Relaxed structures from a DFT study of W on Mo's site beside a vacancy of Te in free-standing monolayer 2H-MoTe2

They can include metastable forms and reference structures, such as a clean host or a free molecule. Learned potentials proposed many of the starting structures, and made any amorphous part.

A slab (Mo35Te71W, charge -1, net moment 5 μB), relaxed in r2SCAN+rVV10:
107
Lattice="21.2375 0 0 -10.6187 18.3922 0 0 0 20" pbc="T T F"
Te -1.765 5.157 8.101
Te 1.766 5.157 8.102
Te -6.937 14.244 8.126
Te 6.937 14.244 8.126
Te -5.168 17.298 8.136
Te 5.167 17.298 8.137
Te 3.522 1.996 8.227
Te 7.086 2.036 8.21
Te 14.151 2.035 8.21
Te 17.714 1.996 8.226
Te 10.618 2.051 8.203
Te 5.286 5.111 8.236
Te 8.846 5.116 8.209
Te 12.391 5.116 8.209
Te 15.952 5.111 8.237
Te -3.545 8.184 8.191
Te 0 8.152 8.247
Te 3.544 8.184 8.191
Te 7.09 8.188 8.201
Te 10.619 8.203 8.218
Te 14.147 8.188 8.201
Te -5.285 11.219 8.214
Te -1.753 11.219 8.188
Te 1.753 11.218 8.189
Te 5.284 11.219 8.214
Te 8.856 11.302 8.214
Te 12.381 11.302 8.214
Te -3.474 14.266 8.2
Te 0 14.276 8.198
Te 3.473 14.265 8.2
Te -8.647 17.372 8.179
Te -1.735 17.36 8.2
Te 1.735 17.36 8.2
Te 8.646 17.373 8.179
Te 10.618 14.515 8.309
Mo 10.618 0.005 10
Te -0.001 1.553 9.997
Mo 5.321 3.042 10
Mo 15.916 3.041 10
Mo 8.855 3.065 10
Mo 12.382 3.065 10
Mo 1.925 3.32 10
Mo 19.308 3.322 10
Mo 0 6.054 10
Mo 10.619 6.143 9.999
Mo -3.481 6.172 10
Mo 3.483 6.172 10
Mo 7.085 6.153 10
Mo 14.153 6.153 10
Mo -1.797 9.206 10
Mo 1.796 9.206 10
Mo 5.31 9.18 9.999
Mo 8.844 9.242 9.999
Mo 12.394 9.242 9.999
Mo 15.927 9.18 10
Mo -3.496 12.235 10
Mo 0 12.235 10
Mo 3.495 12.235 10
Mo -7.043 12.276 9.999
Mo 7.043 12.276 9.999
Mo 10.618 12.354 9.998
Mo -8.516 15.293 9.998
Mo -5.232 15.276 9.999
Mo -1.736 15.312 10
Mo 1.735 15.311 10
Mo 5.231 15.275 9.999
Mo 8.515 15.293 9.998
W 10.619 16.94 9.997
Mo -6.805 18.289 9.999
Mo 6.805 18.29 9.999
Mo -3.497 18.361 10
Mo 3.496 18.361 10
Te 10.618 14.514 11.686
Te 3.522 1.996 11.771
Te 7.086 2.036 11.789
Te 14.151 2.035 11.79
Te 17.715 1.995 11.773
Te 10.618 2.051 11.797
Te 5.286 5.111 11.763
Te 8.846 5.116 11.79
Te 12.391 5.116 11.79
Te 15.952 5.111 11.762
Te -3.545 8.185 11.809
Te 0 8.152 11.753
Te 3.545 8.184 11.808
Te 7.091 8.188 11.797
Te 10.619 8.203 11.78
Te 14.147 8.188 11.798
Te -5.285 11.219 11.785
Te -1.754 11.219 11.811
Te 1.753 11.218 11.811
Te 5.285 11.219 11.785
Te 8.857 11.303 11.784
Te 12.38 11.303 11.784
Te -3.474 14.266 11.799
Te 0 14.276 11.802
Te 3.474 14.265 11.799
Te -8.648 17.372 11.817
Te -1.736 17.36 11.799
Te 1.735 17.359 11.799
Te 8.648 17.372 11.817
Te -1.765 5.157 11.899
Te 1.766 5.156 11.897
Te -6.938 14.245 11.872
Te 6.938 14.244 11.872
Te -5.169 17.298 11.862
Te 5.168 17.298 11.861

A slab (Mo35Te71W, charge -2), relaxed in r2SCAN+rVV10:
107
Lattice="21.2375 0 0 -10.6187 18.3922 0 0 0 20" pbc="T T F"
Te 0.033 2.094 8.015
Te 17.655 2.034 8.246
Te 3.593 2.062 8.227
Te 1.807 5.109 8.263
Te 5.336 5.125 8.324
Te -0.004 8.164 8.321
Te 5.272 17.348 8.319
Te -5.305 17.363 8.314
Te 8.843 17.379 8.29
Te 7.094 2.047 8.355
Te 10.62 2.044 8.374
Te 14.149 2.043 8.362
Te -1.766 4.998 8.364
Te 8.864 5.115 8.383
Te 12.395 5.114 8.391
Te 15.933 5.102 8.358
Te -3.534 8.154 8.368
Te 3.548 8.181 8.353
Te 7.09 8.187 8.39
Te 10.629 8.186 8.403
Te 14.167 8.176 8.407
Te -5.316 11.239 8.395
Te -1.778 11.226 8.379
Te 1.764 11.232 8.367
Te 5.313 11.243 8.381
Te 8.857 11.255 8.398
Te 12.39 11.257 8.41
Te -7.095 14.326 8.368
Te -3.549 14.298 8.378
Te -0.012 14.294 8.366
Te 3.524 14.291 8.362
Te 7.079 14.309 8.364
Te 10.617 14.332 8.37
Te -8.937 17.447 8.371
Te -1.772 17.364 8.36
Te 1.75 17.36 8.359
Mo 1.743 2.976 9.91
W 21.049 0.308 10.022
Mo 19.533 2.735 9.993
Mo 17.667 0.014 10.067
Mo 3.571 0.069 10.066
Mo 15.957 3.047 10.127
Mo 5.291 3.082 10.105
Mo 0.05 6.106 10.077
Mo 3.557 6.11 10.108
Mo 17.702 6.096 10.137
Mo 1.755 9.176 10.141
Mo 5.295 15.327 10.142
Mo -8.864 15.365 10.142
Mo 8.844 15.368 10.137
Mo -3.554 18.382 10.136
Mo 3.53 18.378 10.139
Mo 8.851 3.063 10.164
Mo 12.391 3.059 10.17
Mo 7.081 6.128 10.163
Mo 10.626 6.134 10.188
Mo 14.175 6.113 10.181
Mo -5.285 9.191 10.185
Mo -1.756 9.165 10.154
Mo 5.301 9.197 10.168
Mo 8.854 9.208 10.191
Mo 12.395 9.205 10.198
Mo -7.073 12.293 10.187
Mo -3.542 12.257 10.175
Mo -0.003 12.255 10.162
Mo 3.532 12.256 10.164
Mo 7.075 12.278 10.176
Mo 10.614 12.298 10.187
Mo -5.324 15.35 10.152
Mo -1.772 15.325 10.16
Mo 1.757 15.319 10.156
Mo -0.008 18.387 10.159
Te -1.676 4.868 11.78
Te 1.739 4.943 11.82
Te -8.982 17.598 11.792
Te 7.03 2.042 11.922
Te 14.195 2.03 11.932
Te 17.784 1.985 11.924
Te 3.415 2.067 11.859
Te 5.286 5.092 11.929
Te 15.975 5.068 11.949
Te 0.008 8.095 11.923
Te 3.514 8.128 11.932
Te 1.762 11.21 11.946
Te -3.556 14.32 11.949
Te 3.536 14.307 11.946
Te 7.085 14.353 11.943
Te -5.363 17.414 11.918
Te -1.793 17.376 11.944
Te 1.769 17.367 11.944
Te 5.328 17.385 11.91
Te 8.855 17.516 11.893
Te 10.615 2.035 11.958
Te 8.841 5.101 11.964
Te 12.403 5.096 11.972
Te -3.5 8.117 11.956
Te 7.067 8.17 11.963
Te 10.622 8.179 11.985
Te 14.181 8.164 11.974
Te -5.305 11.244 11.974
Te -1.765 11.211 11.951
Te 5.301 11.242 11.961
Te 8.846 11.267 11.975
Te 12.391 11.272 11.976
Te -0.008 14.298 11.954
Te -7.104 14.374 11.96
Te 10.612 14.383 11.954

A slab (Mo35Te71W, charge -2, net moment 2 μB), relaxed in r2SCAN+rVV10:
107
Lattice="21.2375 0 0 -10.6187 18.3922 0 0 0 20" pbc="T T F"
Te 0.001 2.062 8.069
Te 3.554 2.046 8.227
Te 17.689 2.046 8.23
Te -1.774 5.118 8.239
Te 1.774 5.115 8.243
Te -8.853 17.366 8.237
Te 8.851 17.363 8.232
Te 7.08 2.043 8.321
Te 10.619 2.043 8.34
Te 14.159 2.043 8.319
Te 5.306 5.11 8.311
Te 8.848 5.107 8.345
Te 12.39 5.107 8.345
Te 15.932 5.11 8.31
Te -3.538 8.179 8.322
Te 0 8.195 8.294
Te 3.538 8.178 8.322
Te 7.076 8.173 8.346
Te 14.162 8.173 8.345
Te -5.309 11.241 8.341
Te -1.77 11.248 8.328
Te 1.77 11.247 8.329
Te 5.309 11.24 8.341
Te 8.848 11.239 8.342
Te 12.39 11.239 8.343
Te -7.079 14.304 8.316
Te -3.533 14.302 8.326
Te 0 14.306 8.331
Te 3.534 14.301 8.325
Te 7.079 14.304 8.317
Te 10.619 14.304 8.305
Te -5.293 17.361 8.286
Te -1.763 17.368 8.326
Te 1.764 17.367 8.326
Te 5.293 17.361 8.285
Te 10.619 8.173 8.352
W -0.008 0.109 9.925
Mo -1.698 3.018 9.934
Mo 1.705 3.009 9.936
Mo 3.538 0.005 10.036
Mo -0.002 6.132 10.047
Mo 7.086 18.39 10.034
Mo 5.28 3.06 10.084
Mo 8.842 3.059 10.129
Mo 12.397 3.058 10.128
Mo 15.958 3.059 10.082
Mo -3.522 6.115 10.085
Mo 3.523 6.115 10.086
Mo 7.066 6.122 10.127
Mo 10.618 6.126 10.14
Mo 14.172 6.123 10.127
Mo -5.3 9.194 10.13
Mo -1.761 9.199 10.109
Mo 1.762 9.198 10.109
Mo 5.299 9.193 10.13
Mo 8.846 9.197 10.14
Mo 12.392 9.196 10.14
Mo -7.078 12.274 10.127
Mo -3.535 12.265 10.127
Mo 0 12.265 10.124
Mo 3.536 12.266 10.126
Mo 7.079 12.272 10.127
Mo 10.618 12.274 10.124
Mo -8.858 15.349 10.079
Mo -5.307 15.334 10.103
Mo -1.769 15.328 10.122
Mo 1.77 15.327 10.122
Mo 5.306 15.335 10.102
Mo 8.86 15.352 10.079
Mo -3.545 18.382 10.105
Mo 0 18.386 10.126
Mo 3.546 18.383 10.104
Te 3.403 2.037 11.823
Te 17.84 2.037 11.817
Te -1.701 4.985 11.818
Te 1.701 4.982 11.814
Te -8.93 17.504 11.804
Te 8.927 17.5 11.81
Te 7.032 2.038 11.895
Te 10.62 2.038 11.918
Te 14.208 2.038 11.894
Te 5.265 5.084 11.894
Te 8.834 5.099 11.924
Te 12.404 5.099 11.922
Te 15.973 5.083 11.892
Te -3.513 8.138 11.899
Te 0 8.133 11.883
Te 3.513 8.138 11.9
Te 7.064 8.166 11.923
Te 10.619 8.174 11.931
Te 14.174 8.165 11.923
Te -5.307 11.244 11.918
Te -1.767 11.231 11.914
Te 1.767 11.231 11.913
Te 5.307 11.244 11.918
Te 8.849 11.256 11.922
Te 12.388 11.256 11.92
Te -3.55 14.316 11.91
Te 0.001 14.308 11.916
Te 3.551 14.317 11.91
Te -7.101 14.351 11.896
Te 7.101 14.351 11.893
Te 10.619 14.353 11.888
Te -5.352 17.393 11.874
Te -1.782 17.374 11.912
Te 1.784 17.374 11.911
Te 5.354 17.393 11.873

A slab (Mo35Te71W, charge -2), relaxed in r2SCAN+rVV10:
107
Lattice="21.2375 0 0 -10.6187 18.3922 0 0 0 20" pbc="T T F"
Te 3.661 2.023 8.11
Te 17.577 2.023 8.109
Te -1.778 5.033 8.148
Te 1.779 5.034 8.148
Te -6.95 14.281 8.124
Te 6.951 14.281 8.124
Te 7.139 2.037 8.197
Te 10.619 2.046 8.218
Te 14.099 2.037 8.197
Te 8.856 5.134 8.2
Te 12.382 5.134 8.2
Te -3.534 8.166 8.177
Te 3.534 8.166 8.177
Te 7.089 8.206 8.201
Te 10.619 8.228 8.231
Te 14.149 8.206 8.201
Te -5.286 11.23 8.232
Te -1.752 11.199 8.19
Te 1.753 11.199 8.19
Te 5.286 11.23 8.232
Te 8.86 11.332 8.211
Te 12.378 11.332 8.211
Te -3.476 14.274 8.194
Te 0 14.265 8.212
Te 3.477 14.274 8.194
Te -5.193 17.34 8.212
Te -1.728 17.348 8.185
Te 1.729 17.348 8.185
Te 5.194 17.341 8.212
Te -8.661 17.457 8.19
Te 8.662 17.457 8.19
Te 5.299 5.114 8.268
Te 15.939 5.114 8.268
Te 0 8.073 8.279
Te 10.619 14.56 8.322
Mo 3.747 0.084 10
Mo 17.493 0.085 10
Te 0 1.586 10.001
Mo 5.371 2.999 10
Mo 15.867 2.999 10
Mo 2.135 3.127 10
Mo 8.864 3.091 10
Mo 12.374 3.091 10
Mo 19.103 3.125 10
Mo 0 5.935 10
Mo -3.461 6.179 10
Mo 3.461 6.179 10
Mo 7.118 6.176 10
Mo 10.619 6.152 10
Mo 14.12 6.176 10
Mo -5.294 9.167 10
Mo -1.81 9.184 10
Mo 1.81 9.184 10
Mo 5.295 9.167 10
Mo 8.834 9.276 10
Mo 12.404 9.276 10
Mo -3.481 12.249 10
Mo 0 12.21 10
Mo 3.482 12.25 10
Mo -7.061 12.31 10
Mo 7.062 12.311 10
Mo 10.619 12.379 10
Mo -5.236 15.263 10
Mo -1.744 15.318 10
Mo 1.745 15.318 10
Mo 5.236 15.263 10
Mo -8.508 15.356 10
Mo 8.509 15.357 10
W 10.619 17 10
Mo -3.438 18.378 10
Mo 0 18.365 10
Mo 3.438 18.378 10
Te 5.299 5.114 11.732
Te 15.939 5.114 11.732
Te 0 8.073 11.721
Te 10.619 14.56 11.679
Te 7.139 2.037 11.803
Te 10.619 2.046 11.782
Te 14.099 2.037 11.803
Te 8.856 5.134 11.8
Te 12.382 5.134 11.8
Te -3.534 8.166 11.823
Te 3.534 8.166 11.823
Te 7.089 8.206 11.798
Te 10.619 8.228 11.768
Te 14.149 8.206 11.798
Te -5.286 11.229 11.768
Te -1.752 11.199 11.81
Te 1.753 11.199 11.81
Te 5.286 11.23 11.768
Te 8.86 11.332 11.789
Te 12.378 11.332 11.789
Te -3.476 14.274 11.806
Te 0 14.265 11.788
Te 3.477 14.274 11.806
Te -5.193 17.34 11.788
Te -1.728 17.348 11.815
Te 1.729 17.348 11.815
Te 5.194 17.341 11.788
Te -8.66 17.457 11.81
Te 8.662 17.457 11.81
Te 3.661 2.023 11.89
Te 17.577 2.023 11.891
Te -1.779 5.033 11.851
Te 1.779 5.034 11.852
Te -6.95 14.281 11.876
Te 6.951 14.281 11.876

A slab (Mo35Te71W, charge -2, net moment 4 μB), relaxed in r2SCAN+rVV10:
107
Lattice="21.2375 0 0 -10.6187 18.3922 0 0 0 20" pbc="T T F"
Te 17.47 2.003 8.054
Te 1.807 5.176 8.077
Te -6.937 14.245 8.132
Te 6.957 14.301 8.125
Te -5.165 17.296 8.147
Te 3.553 2.004 8.215
Te 7.085 2.031 8.202
Te 10.579 2.042 8.205
Te 14.041 2.03 8.2
Te -1.694 4.978 8.243
Te 5.311 5.119 8.235
Te 8.844 5.127 8.213
Te 12.368 5.13 8.201
Te -3.517 8.122 8.188
Te 0.009 8.142 8.228
Te 3.557 8.201 8.204
Te 7.098 8.213 8.202
Te 10.62 8.224 8.223
Te 14.154 8.189 8.209
Te -5.274 11.196 8.22
Te -1.749 11.194 8.199
Te 1.762 11.221 8.19
Te 5.3 11.257 8.222
Te 8.865 11.336 8.215
Te 12.382 11.321 8.216
Te -3.475 14.252 8.197
Te -0.004 14.266 8.201
Te 3.472 14.285 8.195
Te -1.744 17.346 8.199
Te 1.708 17.346 8.183
Te 5.179 17.341 8.215
Te -8.629 17.395 8.176
Te 8.669 17.491 8.206
Te 15.933 5.094 8.261
Te 10.612 14.561 8.316
Mo 17.468 0.115 10
Te -0.005 1.643 9.999
Mo 5.345 3.045 10
Mo 15.817 2.985 10
Mo 18.968 2.973 10
Mo 8.833 3.066 10
Mo 12.319 3.087 10
Mo 2.01 3.363 10.001
Mo -3.469 6.126 10.001
Mo 0.132 6.09 10.001
Mo 3.523 6.173 10
Mo 7.095 6.175 10
Mo 10.614 6.158 10
Mo 14.121 6.151 10
Mo -5.28 9.149 10
Mo -1.786 9.168 10.001
Mo 1.782 9.212 10
Mo 5.327 9.213 10
Mo 8.847 9.272 10
Mo 12.399 9.261 10
Mo -3.492 12.226 10
Mo 0.007 12.227 10
Mo -7.035 12.273 9.999
Mo 3.495 12.261 10
Mo 7.066 12.33 9.999
Mo 10.621 12.387 9.999
Mo -8.515 15.314 9.999
Mo -5.224 15.267 9.999
Mo -1.745 15.3 10
Mo 1.727 15.319 10
Mo 5.234 15.268 9.999
Mo 8.517 15.38 9.999
W 10.644 17.007 9.999
Mo -6.806 18.306 10
Mo -3.49 18.361 10
Mo -0.012 18.377 10
Mo 3.413 18.37 10
Te 15.933 5.094 11.74
Te 10.612 14.561 11.682
Te 3.554 2.003 11.785
Te 7.086 2.031 11.798
Te 10.579 2.042 11.795
Te 14.041 2.03 11.8
Te -1.694 4.977 11.759
Te 5.311 5.119 11.766
Te 8.844 5.127 11.787
Te 12.368 5.13 11.799
Te -3.518 8.122 11.813
Te 0.01 8.142 11.773
Te 3.557 8.201 11.796
Te 7.098 8.214 11.798
Te 10.62 8.225 11.776
Te 14.154 8.189 11.792
Te -5.275 11.196 11.78
Te -1.749 11.194 11.801
Te 1.762 11.221 11.81
Te 5.3 11.257 11.778
Te 8.865 11.337 11.784
Te 12.382 11.321 11.783
Te -3.475 14.252 11.803
Te -0.004 14.267 11.799
Te 3.472 14.285 11.804
Te -1.744 17.346 11.801
Te 1.708 17.346 11.817
Te 5.18 17.341 11.784
Te -8.63 17.394 11.823
Te 8.67 17.491 11.792
Te 17.47 2.003 11.946
Te 1.808 5.176 11.925
Te -6.937 14.245 11.866
Te 6.958 14.301 11.874
Te -5.165 17.296 11.852

A slab (Mo35Te71W, charge -2), relaxed in r2SCAN+rVV10:
107
Lattice="21.2375 0 0 -10.6187 18.3922 0 0 0 20" pbc="T T F"
Te 3.562 2.031 8.109
Te 17.674 2.031 8.109
Te -1.767 5.136 8.111
Te 1.766 5.136 8.111
Te -8.822 17.361 8.111
Te 8.82 17.361 8.111
Te 7.11 2.027 8.163
Te 10.618 2.037 8.249
Te 14.126 2.027 8.163
Te 8.842 5.107 8.194
Te 12.394 5.107 8.195
Te -3.538 8.212 8.162
Te 3.537 8.213 8.162
Te 7.071 8.172 8.194
Te 10.618 8.175 8.248
Te 14.165 8.172 8.194
Te -5.302 11.245 8.248
Te 5.301 11.246 8.248
Te 8.848 11.247 8.193
Te 12.389 11.247 8.193
Te -1.764 11.252 8.186
Te 1.762 11.252 8.186
Te -7.048 14.29 8.162
Te -3.529 14.309 8.187
Te -0.001 14.308 8.24
Te 3.528 14.309 8.186
Te 7.047 14.29 8.162
Te -1.765 17.362 8.186
Te 1.763 17.362 8.186
Te 5.264 5.086 8.307
Te 15.972 5.086 8.307
Te 0 8.149 8.297
Te 10.618 14.352 8.301
Te -5.329 17.387 8.295
Te 5.328 17.387 8.295
Mo 7.154 0.037 10.002
Mo 14.081 0.037 10.002
Mo 3.423 0.076 9.999
Mo 17.813 0.076 9.999
Te -0.001 2.038 9.999
Mo 5.349 2.905 10.001
Mo 15.887 2.905 10.001
Mo 8.812 3.077 10.003
Mo 12.424 3.077 10.003
Mo 2.211 3.319 10
Mo 19.025 3.319 10
Mo -0.001 5.989 10
Mo 10.618 6.088 10.003
Mo -3.419 6.249 10.001
Mo 3.418 6.249 10.001
Mo 7.116 6.154 10.002
Mo 14.12 6.154 10.002
Mo -1.838 9.246 10.002
Mo 1.837 9.247 10.002
Mo 5.298 9.162 10.002
Mo 8.81 9.219 10.002
Mo 12.427 9.219 10.002
Mo 15.938 9.161 10.002
Mo -0.001 12.233 10.003
Mo 10.618 12.218 10.001
Mo -3.491 12.292 10.002
Mo 3.49 12.293 10.002
Mo 7.105 12.291 10.001
Mo 14.131 12.29 10.001
Mo -5.304 15.25 10.001
Mo 5.303 15.25 10.001
Mo -1.798 15.345 10.003
Mo 1.796 15.346 10.003
Mo -8.694 15.371 10
Mo 8.692 15.371 10
W 10.618 17.883 9.998
Mo -0.001 18.337 10.003
Te 5.263 5.085 11.696
Te 15.973 5.085 11.696
Te 0 8.148 11.705
Te 10.618 14.353 11.698
Te -5.332 17.388 11.707
Te 5.33 17.388 11.707
Te 7.108 2.027 11.841
Te 10.618 2.038 11.757
Te 14.127 2.027 11.841
Te 8.841 5.107 11.811
Te 12.395 5.107 11.811
Te -3.538 8.212 11.841
Te 3.537 8.212 11.841
Te 7.071 8.172 11.81
Te 10.618 8.176 11.757
Te 14.165 8.172 11.81
Te -5.303 11.246 11.756
Te 5.302 11.246 11.756
Te 8.848 11.248 11.81
Te 12.388 11.248 11.81
Te -1.764 11.251 11.819
Te 1.763 11.252 11.819
Te -7.05 14.291 11.84
Te -3.53 14.309 11.818
Te -0.001 14.308 11.766
Te 3.529 14.309 11.818
Te 7.049 14.291 11.84
Te -1.766 17.362 11.82
Te 1.764 17.362 11.82
Te 3.56 2.03 11.891
Te 17.676 2.03 11.891
Te -1.766 5.135 11.889
Te 1.765 5.135 11.889
Te -8.824 17.363 11.886
Te 8.822 17.362 11.886

A slab (Mo35Te71W, charge -2), relaxed in HSE06:
107
Lattice="21.0747 0 0 -10.5374 18.2512 0 0 0 20" pbc="T T F"
Te -0.028 2.098 8.026
Te 3.602 2.012 8.203
Te 17.517 2.049 8.255
Te -1.799 5.052 8.292
Te 5.276 5.073 8.34
Te 15.78 5.085 8.345
Te -0.003 8.094 8.326
Te -5.216 17.209 8.302
Te 5.257 17.232 8.325
Te 8.816 17.277 8.31
Te 7.043 2.026 8.38
Te 10.543 2.03 8.376
Te 14.038 2.037 8.359
Te 1.754 4.956 8.372
Te 8.783 5.077 8.384
Te 12.28 5.08 8.394
Te -3.522 8.118 8.373
Te 3.508 8.092 8.357
Te 7.021 8.117 8.408
Te 10.532 8.128 8.403
Te 14.039 8.127 8.397
Te -1.754 11.146 8.37
Te 1.76 11.135 8.385
Te -5.278 11.165 8.387
Te 5.274 11.151 8.387
Te 8.783 11.172 8.399
Te 12.286 11.18 8.412
Te -7.037 14.222 8.366
Te -3.5 14.184 8.38
Te 0.011 14.182 8.366
Te 3.517 14.185 8.369
Te 7.038 14.21 8.378
Te 10.537 14.231 8.369
Te -1.729 17.226 8.356
Te 1.758 17.23 8.368
Te -8.821 17.322 8.389
Mo 1.767 2.691 9.947
W -0.101 0.339 10.036
Mo 19.353 2.915 9.951
Mo 14.061 0.001 10.135
Mo 17.559 0.036 10.064
Mo 3.632 0.06 10.065
Mo 5.227 3.047 10.112
Mo 15.818 3.052 10.116
Mo -0.065 6.058 10.081
Mo 3.533 6.056 10.12
Mo 17.538 6.06 10.122
Mo -1.737 9.112 10.144
Mo 1.744 9.081 10.145
Mo -8.795 15.24 10.138
Mo -5.266 15.226 10.141
Mo 5.269 15.227 10.143
Mo 8.798 15.264 10.138
Mo -3.497 18.212 10.134
Mo 10.544 -0.002 10.156
Mo 8.797 3.048 10.164
Mo 12.296 3.038 10.165
Mo 7.017 6.062 10.167
Mo 10.525 6.095 10.183
Mo 14.047 6.085 10.168
Mo -5.27 9.136 10.171
Mo 5.239 9.123 10.171
Mo 8.782 9.145 10.188
Mo 12.287 9.138 10.188
Mo -7.017 12.206 10.175
Mo -3.505 12.156 10.164
Mo -0.004 12.161 10.158
Mo 3.519 12.166 10.164
Mo 7.023 12.182 10.175
Mo 10.523 12.215 10.181
Mo -1.732 15.209 10.153
Mo 1.762 15.199 10.154
Te 1.682 4.809 11.725
Te -1.734 4.906 11.824
Te -8.845 17.457 11.784
Te 3.449 1.985 11.927
Te 6.987 2.018 11.897
Te 14.092 2.028 11.923
Te 17.677 2.022 11.868
Te 5.231 5.039 11.934
Te 15.822 5.053 11.932
Te -0.006 8.032 11.918
Te 3.478 8.05 11.94
Te -3.49 8.077 11.925
Te 7.004 8.104 11.947
Te -1.748 11.129 11.942
Te 1.753 11.119 11.928
Te -3.51 14.203 11.927
Te 0.01 14.187 11.944
Te 3.526 14.203 11.94
Te -7.041 14.264 11.942
Te 7.043 14.252 11.931
Te -1.749 17.235 11.939
Te 1.777 17.239 11.929
Te -5.273 17.252 11.92
Te 5.312 17.275 11.899
Te 8.828 17.412 11.876
Te 10.542 2.021 11.95
Te 8.768 5.062 11.962
Te 12.295 5.066 11.953
Te 10.532 8.123 11.974
Te 14.057 8.114 11.959
Te -5.267 11.167 11.956
Te 5.263 11.153 11.957
Te 8.777 11.185 11.968
Te 12.292 11.192 11.955
Te 10.537 14.278 11.951

A slab (Mo35Te71W, charge +2, net moment 2 μB), relaxed in HSE06:
107
Lattice="21.0747 0 0 -10.5374 18.2512 0 0 0 20" pbc="T T F"
Te -1.77 5.046 8.114
Te 1.769 5.046 8.114
Te -6.884 14.14 8.133
Te 6.883 14.141 8.133
Te 3.582 2.009 8.162
Te 7.058 2.044 8.206
Te 14.016 2.044 8.206
Te 17.492 2.009 8.162
Te 10.537 2.05 8.191
Te 5.284 5.104 8.211
Te 8.795 5.102 8.196
Te 12.28 5.102 8.196
Te 15.791 5.104 8.211
Te 0 8.038 8.244
Te -3.519 8.107 8.186
Te 3.519 8.107 8.186
Te 7.046 8.146 8.197
Te 14.028 8.146 8.197
Te 10.537 8.164 8.216
Te -5.248 11.132 8.222
Te -1.743 11.118 8.194
Te 1.742 11.118 8.194
Te 5.247 11.132 8.222
Te 8.791 11.23 8.222
Te 12.283 11.23 8.222
Te -3.451 14.165 8.206
Te 0 14.164 8.202
Te 3.451 14.165 8.206
Te -8.587 17.241 8.21
Te -5.161 17.196 8.185
Te -1.724 17.236 8.199
Te 1.724 17.236 8.199
Te 5.16 17.196 8.185
Te 8.587 17.241 8.21
Te 10.537 14.414 8.334
Mo 3.72 0.035 10.003
Mo 10.537 0.026 9.992
Mo 17.354 0.035 10.003
Mo 5.284 3.061 9.981
Mo 8.8 3.07 9.989
Mo 12.275 3.07 9.989
Mo 15.79 3.061 9.981
Mo 1.929 3.154 9.954
Mo 19.146 3.154 9.953
Mo 0 5.913 9.978
Mo -3.47 6.081 9.977
Mo 3.47 6.081 9.976
Mo 7.046 6.122 9.989
Mo 10.537 6.121 9.993
Mo 14.029 6.122 9.989
Mo -1.779 9.097 9.99
Mo 1.779 9.097 9.99
Mo 5.267 9.095 9.995
Mo 15.807 9.094 9.995
Mo 8.777 9.186 10
Mo 12.297 9.186 10
Mo -3.471 12.141 9.999
Mo 0 12.127 9.996
Mo 3.471 12.141 9.998
Mo -6.995 12.19 10.005
Mo 6.995 12.19 10.005
Mo 10.537 12.262 10.012
Mo -8.429 15.176 10.019
Mo -5.203 15.171 10.004
Mo -1.724 15.203 9.996
Mo 1.723 15.203 9.996
Mo 5.202 15.171 10.004
Mo 8.429 15.176 10.019
W 10.537 16.788 10.044
Mo -3.472 18.247 9.993
Mo 3.471 18.247 9.993
Te 0 1.424 10.155
Te 0 8.025 11.727
Te 10.537 14.405 11.71
Te 3.56 2.035 11.802
Te 17.515 2.035 11.802
Te 7.05 2.05 11.77
Te 10.537 2.053 11.789
Te 14.024 2.05 11.77
Te -1.769 5.012 11.827
Te 1.769 5.013 11.827
Te 5.273 5.101 11.754
Te 8.791 5.1 11.784
Te 12.284 5.1 11.784
Te 15.802 5.101 11.754
Te -3.513 8.09 11.791
Te 3.513 8.09 11.791
Te 7.042 8.136 11.793
Te 14.032 8.136 11.793
Te 10.537 8.157 11.78
Te -5.241 11.123 11.778
Te -1.74 11.11 11.796
Te 1.739 11.11 11.796
Te 5.24 11.123 11.777
Te 8.786 11.22 11.79
Te 12.288 11.22 11.79
Te -3.444 14.164 11.793
Te 0 14.164 11.791
Te 3.443 14.164 11.793
Te -8.546 17.223 11.844
Te -5.15 17.204 11.814
Te -1.723 17.241 11.788
Te 1.722 17.241 11.788
Te 5.149 17.204 11.814
Te 8.545 17.223 11.843
Te -6.869 14.13 11.886
Te 6.868 14.13 11.886
